Relaxed surfaces of Y2SiTe (R-3m)

Miller indices refer to the conventional cell with roughly a = 4.2 Å, c = 21.3 Å. A slab's termination, or an adsorbate's site, needn't be the most stable one. Unless it was free, the lattice is the bulk crystal's, which may come from another functional.

A (10-14) slab (3 Si, 3 Te and 6 Y atoms), relaxed in r2SCAN:
12
Lattice="4.2325 0 0 0 8.6311 0 0 0 21.6" pbc="T T F"
Te 2.116 2.226 7.631
Y 0 4.607 7.808
Si 2.116 6.517 7.791
Y 0 8.497 7.975
Y 2.116 6.671 10.709
Si 0 0 10.8
Te 0 4.316 10.8
Y 2.116 1.96 10.891
Y 0 0.135 13.625
Si 2.116 2.115 13.809
Y 0 4.024 13.792
Te 2.116 6.405 13.969

A (10-14) slab with C added as an adsorbate (1 C, 6 Si, 6 Te and 12 Y atoms), relaxed in r2SCAN with the first 14 atoms held:
25
Lattice="8.465 0 0 0 8.6311 0 0 0 21.6" pbc="T T F"
Te 2.116 2.226 6.381
Te 6.349 2.226 6.381
Si 2.116 6.517 6.541
Si 6.349 6.517 6.541
Y 0 4.607 6.558
Y 4.232 4.607 6.558
Y 0 8.497 6.725
Y 4.232 8.497 6.725
Si 0 0 9.55
Si 4.232 0 9.55
Te 0 4.316 9.55
Te 4.232 4.316 9.55
Y 2.116 6.671 9.459
Y 6.349 6.671 9.459
Y 2.128 1.949 9.611
Y 6.337 1.949 9.611
Y 8.464 0.173 12.344
Y 4.234 8.501 12.334
Y 0.002 4 12.519
Y 4.232 4.367 12.535
Si 2.356 2.136 12.673
Si 6.11 2.134 12.672
C 4.233 2.12 12.808
Te 1.967 6.429 12.773
Te 6.498 6.427 12.773
